Relaxed surfaces of HfTi3N4 (Pm-3m)

Miller indices refer to the conventional cell with roughly a = 4.3 Å. A slab's termination, or an adsorbate's site, needn't be the most stable one. Unless it was free, the lattice is the bulk crystal's, which may come from another functional.

A (100) slab (2 Hf, 8 N and 6 Ti atoms), relaxed in RPBE with the first 8 atoms held:
16
Lattice="4.3692 0 0 0 4.3692 0 0 0 21.5538" pbc="T T F"
N 0 0 6.181
N 2.185 2.185 6.245
Ti 2.185 0 6.381
Ti 0 2.185 6.381
Hf 0 0 8.435
N 2.185 0 8.435
N 0 2.185 8.435
Ti 2.185 2.185 8.435
Ti 2.185 0 10.566
Ti 0 2.185 10.566
N 2.185 2.185 10.606
N 0 0 10.66
Ti 2.185 2.185 12.592
Hf 0 0 12.739
N 2.185 0 12.842
N 0 2.185 12.842

A (100) slab (2 Hf, 8 N and 6 Ti atoms), relaxed in RPBE with the first 8 atoms held:
16
Lattice="4.3692 0 0 0 4.3692 0 0 0 21.5538" pbc="T T F"
N 2.185 0 6.194
N 0 2.185 6.194
Hf 0 0 6.322
Ti 2.185 2.185 6.44
N 0 0 8.435
Ti 2.185 0 8.435
Ti 0 2.185 8.435
N 2.185 2.185 8.435
Hf 0 0 10.603
N 2.185 0 10.634
N 0 2.185 10.634
Ti 2.185 2.185 10.557
Ti 2.185 0 12.667
Ti 0 2.185 12.667
N 2.185 2.185 12.792
N 0 0 12.865

A (100) slab with H added as an adsorbate (1 H, 4 Hf, 16 N and 12 Ti atoms), relaxed in RPBE with the first 16 atoms held:
33
Lattice="4.3692 4.3692 0 -4.3692 4.3692 0 0 0 21.5538" pbc="T T F"
N 0 0 6.181
N -2.185 2.185 6.245
N 2.185 2.185 6.245
N 0 4.369 6.181
Ti 0 2.185 6.381
Ti -2.185 4.369 6.381
Ti 2.185 4.369 6.381
Ti 0 6.554 6.381
Hf 0 0 8.435
Ti -2.185 2.185 8.435
N 0 2.185 8.435
Ti 2.185 2.185 8.435
N -2.185 4.369 8.435
Hf 0 4.369 8.435
N 2.185 4.369 8.435
N 0 6.554 8.435
Ti 0 2.111 10.587
N -2.185 2.185 10.604
N 2.185 2.184 10.604
Ti -2.258 4.369 10.587
Ti 2.258 4.369 10.586
Ti 0 6.627 10.587
N 0 0 10.68
N 0 4.369 10.665
Ti -2.185 2.185 12.594
Ti 2.184 2.185 12.594
Hf 0 4.369 12.723
N 0 2.185 12.79
N -2.185 4.369 12.79
N 2.184 4.369 12.79
N 0 6.553 12.79
Hf 0 0 13.083
H -4.367 4.369 14.984

A (100) slab with H added as an adsorbate (1 H, 4 Hf, 16 N and 12 Ti atoms), relaxed in RPBE with the first 16 atoms held:
33
Lattice="4.3692 4.3692 0 -4.3692 4.3692 0 0 0 21.5538" pbc="T T F"
N 0 0 6.181
N -2.185 2.185 6.245
N 2.185 2.185 6.245
N 0 4.369 6.181
Ti 0 2.185 6.381
Ti -2.185 4.369 6.381
Ti 2.185 4.369 6.381
Ti 0 6.554 6.381
Hf 0 0 8.435
Ti -2.185 2.185 8.435
N 0 2.185 8.435
Ti 2.185 2.185 8.435
N -2.185 4.369 8.435
Hf 0 4.369 8.435
N 2.185 4.369 8.435
N 0 6.554 8.435
N -2.185 2.185 10.612
Ti 0.071 2.185 10.587
N 2.185 2.185 10.597
Ti 2.185 4.298 10.587
Ti -2.185 4.44 10.587
Ti -0.071 6.554 10.587
N 0 0 10.674
N 0 4.369 10.674
Ti -2.185 2.185 12.568
Hf 0 0 12.766
N -0.031 2.185 12.799
Ti 2.184 2.184 12.806
N -2.185 4.339 12.799
Hf 0 4.369 12.766
N 2.185 4.4 12.798
N 0.031 6.554 12.798
H 2.185 2.185 14.594

A (100) slab with N added as an adsorbate (4 Hf, 17 N and 12 Ti atoms), relaxed in RPBE with the first 16 atoms held:
33
Lattice="4.3692 4.3692 0 -4.3692 4.3692 0 0 0 21.5538" pbc="T T F"
N 0 0 6.181
N -2.185 2.185 6.245
N 2.185 2.185 6.245
N 0 4.369 6.181
Ti 0 2.185 6.381
Ti -2.185 4.369 6.381
Ti 2.185 4.369 6.381
Ti 0 6.554 6.381
Hf 0 0 8.435
Ti -2.185 2.185 8.435
N 0 2.185 8.435
Ti 2.185 2.185 8.435
N -2.185 4.369 8.435
Hf 0 4.369 8.435
N 2.185 4.369 8.435
N 0 6.554 8.435
Ti 0.087 2.128 10.567
N -2.17 2.199 10.595
N 2.18 2.18 10.644
Ti 2.238 4.293 10.579
Ti -2.241 4.456 10.567
Ti -0.077 6.607 10.579
N 0.008 0.008 10.722
N -0.022 4.347 10.656
Ti 2.176 6.546 12.525
N 2.139 4.5 12.603
N 0.13 6.508 12.603
Hf -0.026 4.343 12.724
N -0.034 2.171 12.877
N -2.198 4.336 12.877
Ti 2.302 2.302 13.134
Hf 4.312 4.312 13.085
N 3.122 3.122 14.463

A (100) slab with N added as an adsorbate (4 Hf, 17 N and 12 Ti atoms), relaxed in RPBE with the first 16 atoms held:
33
Lattice="4.3692 4.3692 0 -4.3692 4.3692 0 0 0 21.5538" pbc="T T F"
N 0 2.185 6.194
N -2.185 4.369 6.194
N 2.185 4.369 6.194
N 0 6.554 6.194
Hf 0 0 6.322
Hf 0 4.369 6.322
Ti -2.185 2.185 6.44
Ti 2.185 2.185 6.44
N 0 0 8.435
N -2.185 2.185 8.435
Ti 0 2.185 8.435
N 2.185 2.185 8.435
Ti -2.185 4.369 8.435
N 0 4.369 8.435
Ti 2.185 4.369 8.435
Ti 0 6.554 8.435
Ti 2.156 2.213 10.527
Hf -0.012 0.012 10.616
Ti -2.177 2.177 10.568
N -2.188 4.372 10.636
Hf 0.008 4.361 10.604
N -0.002 6.557 10.636
N 0 2.18 10.661
N 2.189 4.369 10.661
Ti -2.165 4.262 12.653
Ti 0.108 6.534 12.653
N -2.172 2.172 12.844
Ti 0.007 2.223 12.791
N -0.079 4.448 12.805
Ti 2.147 4.363 12.791
N -2.119 6.488 12.819
N -4.345 4.345 12.861
N 1.632 2.737 13.913

A (100) slab with N added as an adsorbate (4 Hf, 17 N and 12 Ti atoms), relaxed in RPBE with the first 16 atoms held:
33
Lattice="4.3692 4.3692 0 -4.3692 4.3692 0 0 0 21.5538" pbc="T T F"
N 0 0 6.181
N -2.185 2.185 6.245
N 2.185 2.185 6.245
N 0 4.369 6.181
Ti 0 2.185 6.381
Ti -2.185 4.369 6.381
Ti 2.185 4.369 6.381
Ti 0 6.554 6.381
Hf 0 0 8.435
Ti -2.185 2.185 8.435
N 0 2.185 8.435
Ti 2.185 2.185 8.435
N -2.185 4.369 8.435
Hf 0 4.369 8.435
N 2.185 4.369 8.435
N 0 6.554 8.435
N -2.185 2.185 10.613
Ti 0.094 2.185 10.573
N 2.185 2.185 10.59
Ti 2.185 4.275 10.573
Ti -2.185 4.463 10.573
Ti -0.094 6.554 10.573
N 0 0 10.694
N 0 4.369 10.694
Ti -2.185 2.185 12.546
N -0.076 2.185 12.743
N -2.185 4.293 12.743
N 2.185 4.446 12.743
N 0.076 6.554 12.743
Hf 0 0 12.808
Hf 0 4.369 12.808
Ti 2.185 2.185 13.204
N 2.185 2.185 14.874
